Relaxed crystal structures

OsB2 (Pmmn), relaxed in PBE:
{"group": "Pmmn", "origin": 2, "cell": {"a": 4.698, "b": 2.884, "c": 4.09}, "sites": [["Os", "2a", 0.25, 0.25, 0.1549], ["B", "4f", 0.0561, 0.25, 0.6378]]}

WOsB4 (P-6m2), relaxed in PBE:
{"group": "P-6m2", "cell": {"a": 2.927, "c": 7.544}, "sites": [["Os", "1c", "1/3", "2/3", 0], ["W", "1f", "2/3", "1/3", 0.5], ["B", "2h", "1/3", "2/3", 0.2929], ["B", "2i", "2/3", "1/3", 0.2017]]}

VOsB4 (Pmma), relaxed in PBE:
{"group": "Pmma", "cell": {"a": 7.416, "b": 2.856, "c": 4.993}, "sites": [["Os", "2e", 0.25, 0, 0.3321], ["V", "2f", 0.25, 0.5, 0.8348], ["B", "4i", 0.5474, 0, 0.3336], ["B", "4j", 0.5417, 0.5, 0.8331]]}

WOsB6 (Imm2), relaxed in PBE:
{"group": "Imm2", "cell": {"a": 2.912, "b": 9.26, "c": 5.086}, "sites": [["Os", "2a", 0, 0, 0], ["W", "2b", 0, 0.5, 0.0025], ["B", "4d", 0, 0.2526, 0.0009], ["B", "4d", 0, 0.1643, 0.3389], ["B", "4d", 0, 0.3416, 0.3318]]}

WOsB8 (Pmma), relaxed in PBE:
{"group": "Pmma", "cell": {"a": 10.888, "b": 2.937, "c": 5.102}, "sites": [["Os", "2e", 0.25, 0, 0.3354], ["W", "2f", 0.25, 0.5, 0.8314], ["B", "4i", 0.4567, 0, 0.3357], ["B", "4i", 0.6134, 0, 0.3327], ["B", "4j", 0.4583, 0.5, 0.831], ["B", "4j", 0.6142, 0.5, 0.8349]]}

VOsB8 (P21212), relaxed in PBE:
{"group": "P2_12_12", "cell": {"a": 4.846, "b": 5.586, "c": 5.941}, "sites": [["Os", "2a", 0, 0, 0.1134], ["V", "2a", 0, 0, 0.6344], ["B", "4c", 0.1685, 0.6339, 0.1341], ["B", "4c", 0.2217, 0.3283, 0.1345], ["B", "4c", 0.1692, 0.6411, 0.6197], ["B", "4c", 0.2134, 0.3241, 0.6194]]}

ReOsB4 (Pmma), relaxed in PBE:
{"group": "Pmma", "cell": {"a": 7.417, "b": 2.918, "c": 5.05}, "sites": [["Os", "2e", 0.25, 0, 0.3346], ["Re", "2f", 0.25, 0.5, 0.8329], ["B", "4i", 0.5506, 0, 0.3323], ["B", "4j", 0.55, 0.5, 0.834]]}

ReOsB6 (Imm2), relaxed in PBE:
{"group": "Imm2", "cell": {"a": 2.909, "b": 9.196, "c": 5.045}, "sites": [["Os", "2a", 0, 0, 0], ["Re", "2b", 0, 0.5, -0.0021], ["B", "4d", 0, 0.2512, -0.0009], ["B", "4d", 0, 0.1621, 0.3346], ["B", "4d", 0, 0.3401, 0.3291]]}

CrOsB8 (P21212), relaxed in PBE:
{"group": "P2_12_12", "cell": {"a": 4.797, "b": 5.525, "c": 5.952}, "sites": [["Os", "2a", 0, 0, 0.1085], ["Cr", "2a", 0, 0, 0.6415], ["B", "4c", 0.1573, 0.6262, 0.1357], ["B", "4c", 0.2327, 0.3218, 0.1369], ["B", "4c", 0.1579, 0.632, 0.6184], ["B", "4c", 0.2287, 0.3171, 0.6184]]}
